Relaxed structures from a DFT study of CHCH2CH2C adsorbed on Ru(0001)

They can include metastable forms and reference structures, such as a clean host or a free molecule. Learned potentials proposed many of the starting structures, and made any amorphous part.

A slab (C4H5Ru64), relaxed in rev-vdW-DF2 with the first 32 atoms held:
73
Lattice="10.8425 0 0 -5.4212 9.3898 0 0 0 22.5" pbc="T T F"
Ru 0 1.565 6
Ru 2.711 1.565 6
Ru 5.421 1.565 6
Ru 8.132 1.565 6
Ru -1.355 3.912 6
Ru 1.355 3.912 6
Ru 4.066 3.912 6
Ru 6.777 3.912 6
Ru -2.711 6.26 6
Ru 0 6.26 6
Ru 2.711 6.26 6
Ru 5.421 6.26 6
Ru -4.066 8.607 6
Ru -1.355 8.607 6
Ru 1.355 8.607 6
Ru 4.066 8.607 6
Ru 1.355 0.783 8.138
Ru 4.066 0.783 8.138
Ru 6.777 0.783 8.138
Ru 9.487 0.783 8.138
Ru 0 3.13 8.138
Ru 2.711 3.13 8.138
Ru 5.421 3.13 8.138
Ru 8.132 3.13 8.138
Ru -1.355 5.477 8.138
Ru 1.355 5.477 8.138
Ru 4.066 5.477 8.138
Ru 6.777 5.477 8.138
Ru -2.711 7.825 8.138
Ru 0 7.825 8.138
Ru 2.711 7.825 8.138
Ru 5.421 7.825 8.138
Ru 1.357 3.898 10.242
Ru 4.078 3.908 10.248
Ru 0.013 1.572 10.282
Ru 2.723 1.553 10.251
Ru 5.419 1.565 10.277
Ru 8.141 1.565 10.268
Ru -1.348 3.906 10.263
Ru 6.793 3.911 10.27
Ru -2.71 6.251 10.273
Ru 0.008 6.255 10.279
Ru 2.713 6.261 10.281
Ru 5.427 6.256 10.266
Ru -4.052 8.596 10.27
Ru -1.353 8.611 10.285
Ru 1.36 8.605 10.268
Ru 4.071 8.604 10.273
Ru 6.755 0.785 12.335
Ru 9.506 0.791 12.338
Ru 8.149 3.122 12.335
Ru 5.443 3.153 12.326
Ru -1.38 5.493 12.327
Ru 4.094 5.482 12.325
Ru 6.769 5.467 12.329
Ru -2.706 7.78 12.334
Ru -0.013 7.849 12.335
Ru 2.714 7.834 12.331
Ru 5.42 7.822 12.333
Ru 1.285 0.718 12.392
Ru 4.115 0.752 12.431
Ru -0.049 3.118 12.431
Ru 2.717 3.179 12.393
Ru 1.366 5.474 12.374
C 2.691 1.562 13.597
C 1.352 3.8 13.832
H 1.169 4.954 14.129
C 2.253 1.748 15.031
C 1.641 3.164 15.194
H 1.524 0.965 15.308
H 3.117 1.618 15.707
H 2.366 3.812 15.717
H 0.73 3.132 15.818

A slab (C4H5Ru64), relaxed in rev-vdW-DF2 with the first 32 atoms held:
73
Lattice="10.8425 0 0 -5.4212 9.3898 0 0 0 22.5" pbc="T T F"
Ru 0 1.565 6
Ru 2.711 1.565 6
Ru 5.421 1.565 6
Ru 8.132 1.565 6
Ru -1.355 3.912 6
Ru 1.355 3.912 6
Ru 4.066 3.912 6
Ru 6.777 3.912 6
Ru -2.711 6.26 6
Ru 0 6.26 6
Ru 2.711 6.26 6
Ru 5.421 6.26 6
Ru -4.066 8.607 6
Ru -1.355 8.607 6
Ru 1.355 8.607 6
Ru 4.066 8.607 6
Ru 1.355 0.783 8.138
Ru 4.066 0.783 8.138
Ru 6.777 0.783 8.138
Ru 9.487 0.783 8.138
Ru 0 3.13 8.138
Ru 2.711 3.13 8.138
Ru 5.421 3.13 8.138
Ru 8.132 3.13 8.138
Ru -1.355 5.477 8.138
Ru 1.355 5.477 8.138
Ru 4.066 5.477 8.138
Ru 6.777 5.477 8.138
Ru -2.711 7.825 8.138
Ru 0 7.825 8.138
Ru 2.711 7.825 8.138
Ru 5.421 7.825 8.138
Ru 8.148 1.547 10.241
Ru -1.317 3.922 10.219
Ru 4.071 3.909 10.242
Ru 6.763 3.916 10.249
Ru -0.001 1.572 10.286
Ru 2.721 1.565 10.276
Ru 5.417 1.573 10.275
Ru 1.349 3.906 10.286
Ru -2.692 6.245 10.283
Ru -0.003 6.255 10.278
Ru 2.725 6.263 10.278
Ru 5.413 6.256 10.269
Ru -4.057 8.599 10.269
Ru -1.346 8.601 10.275
Ru 1.362 8.599 10.29
Ru 4.072 8.593 10.268
Ru 9.52 0.717 12.328
Ru 1.35 0.795 12.336
Ru 4.038 0.764 12.338
Ru 2.703 3.128 12.334
Ru 8.065 3.064 12.301
Ru 1.389 5.493 12.335
Ru 4.072 5.458 12.334
Ru 6.747 5.523 12.327
Ru -2.697 7.81 12.339
Ru -0.014 7.787 12.344
Ru 2.724 7.807 12.337
Ru 5.43 7.823 12.332
Ru 6.8 0.798 12.367
Ru 0.038 3.097 12.433
Ru 5.484 3.126 12.438
Ru -1.37 5.52 12.428
C -1.466 3.861 13.605
C 6.892 2.61 13.925
H 6.759 1.507 14.267
C -1.886 3.619 15.042
H 6.949 4.444 15.043
C 7.41 3.442 15.111
H -1.395 2.692 15.391
H -1.558 4.433 15.713
H 7.119 3.014 16.086

A slab (C4H5Ru64), relaxed in rev-vdW-DF2 with the first 32 atoms held:
73
Lattice="10.8425 0 0 -5.4212 9.3898 0 0 0 22.5" pbc="T T F"
Ru 0 1.565 6
Ru 2.711 1.565 6
Ru 5.421 1.565 6
Ru 8.132 1.565 6
Ru -1.355 3.912 6
Ru 1.355 3.912 6
Ru 4.066 3.912 6
Ru 6.777 3.912 6
Ru -2.711 6.26 6
Ru 0 6.26 6
Ru 2.711 6.26 6
Ru 5.421 6.26 6
Ru -4.066 8.607 6
Ru -1.355 8.607 6
Ru 1.355 8.607 6
Ru 4.066 8.607 6
Ru 1.355 0.783 8.138
Ru 4.066 0.783 8.138
Ru 6.777 0.783 8.138
Ru 9.487 0.783 8.138
Ru 0 3.13 8.138
Ru 2.711 3.13 8.138
Ru 5.421 3.13 8.138
Ru 8.132 3.13 8.138
Ru -1.355 5.477 8.138
Ru 1.355 5.477 8.138
Ru 4.066 5.477 8.138
Ru 6.777 5.477 8.138
Ru -2.711 7.825 8.138
Ru 0 7.825 8.138
Ru 2.711 7.825 8.138
Ru 5.421 7.825 8.138
Ru -2.707 6.247 10.249
Ru -4.072 8.595 10.234
Ru -1.339 8.602 10.247
Ru -0.008 1.574 10.266
Ru 2.721 1.564 10.286
Ru 5.427 1.553 10.274
Ru 8.14 1.571 10.276
Ru -1.343 3.899 10.273
Ru 1.362 3.908 10.268
Ru 4.072 3.909 10.277
Ru 6.784 3.901 10.265
Ru 0.003 6.268 10.277
Ru 2.716 6.26 10.27
Ru 5.426 6.268 10.272
Ru 1.351 8.608 10.284
Ru 4.09 8.598 10.273
Ru 6.815 0.798 12.335
Ru 9.458 0.794 12.328
Ru 0.004 3.146 12.331
Ru 2.728 3.133 12.336
Ru 5.419 3.122 12.334
Ru 8.139 3.141 12.332
Ru -1.36 5.446 12.325
Ru 1.344 5.501 12.336
Ru 4.076 5.494 12.334
Ru 6.787 5.454 12.322
Ru 2.714 7.828 12.337
Ru 1.346 0.803 12.354
Ru 4.088 0.866 12.411
Ru -2.739 7.814 12.36
Ru 0.039 7.799 12.44
Ru 5.425 7.804 12.464
C -1.383 8.611 13.626
C -4.033 8.565 13.825
H 1.143 0.356 14.069
C -3.329 8.191 15.136
C -1.853 8.7 15.064
H -3.332 7.096 15.235
H 3.624 0.36 15.408
H -1.206 8.109 15.735
H -3.841 8.614 16.02
